Relaxed point defects in TiSi (Pnma)

Each is one defect in a periodic cell, named by the atoms that it adds and removes. Nearby atoms may have rearranged, and its site needn't be the most stable one. Unless it was free, the lattice is the bulk crystal's, which may come from another functional.

One interstitial Be atom (BeSi32Ti32), relaxed in r2SCAN with the lattice free:
65
Lattice="-0.0374 0 -9.9717 -6.5052 -7.3091 4.9612 -6.5052 7.3092 4.9612" pbc="T T T"
Ti -2.16 0.903 -8.153
Si -2.99 -2.738 -5.719
Si -3.006 0.925 -5.74
Ti -1.182 -0.905 -5.632
Ti -5.403 -2.751 -4.373
Ti -5.399 0.926 -4.371
Ti -5.399 4.556 -4.371
Si -3.603 -0.879 -4.308
Si -3.564 2.741 -4.287
Si -6.867 -4.568 -3.262
Si -6.829 -0.903 -3.261
Si -6.829 6.386 -3.261
Ti -8.665 -2.73 -3.192
Ti -8.641 0.923 -3.195
Ti -2.113 0.922 -3.164
Si -6.799 2.741 -3.176
Ti -8.641 4.559 -3.195
Ti -4.595 -4.568 -1.858
Ti -4.425 -0.916 -1.878
Ti -4.422 2.741 -1.871
Si -6.294 -6.42 -1.823
Si -6.294 -2.716 -1.823
Si -6.248 0.903 -1.788
Si -6.248 4.58 -1.788
Si -9.512 -2.751 -0.779
Si -2.947 -2.768 -0.79
Si -9.495 0.912 -0.757
Ti -7.67 -4.568 -0.683
Ti -7.688 -0.922 -0.671
Ti -1.142 -0.905 -0.67
Si -2.985 0.912 -0.749
Ti -7.67 2.741 -0.658
Ti -5.345 -2.767 0.575
Ti -11.908 0.925 0.588
Ti -5.379 0.916 0.616
Ti -5.379 4.566 0.616
Si -10.108 -0.948 0.653
Si -3.54 -0.923 0.679
Si -10.052 2.741 0.728
Si -3.554 2.741 0.695
Si -6.786 -4.568 1.728
Si -6.733 -0.973 1.727
Si -6.733 6.456 1.727
Ti -8.618 -2.748 1.797
Ti -8.576 0.704 1.757
Si -6.822 2.741 1.768
Ti -8.576 4.779 1.757
Be -8.903 2.741 2.651
Ti -4.379 -4.568 3.115
Ti -10.93 -0.911 3.084
Ti -4.378 -0.933 3.099
Ti -4.413 2.741 3.105
Si -6.204 -6.374 3.183
Si -6.204 -2.762 3.183
Si -6.189 0.874 3.175
Si -6.189 4.609 3.175
Si -9.491 -2.739 4.212
Si -9.453 0.942 4.172
Ti -7.662 -4.568 4.293
Ti -7.647 -0.922 4.291
Ti -7.496 2.741 4.418
Ti -11.851 0.941 5.536
Si -10.045 -0.904 5.64
Si -10.028 2.741 5.667
Ti -10.883 -0.894 8.06
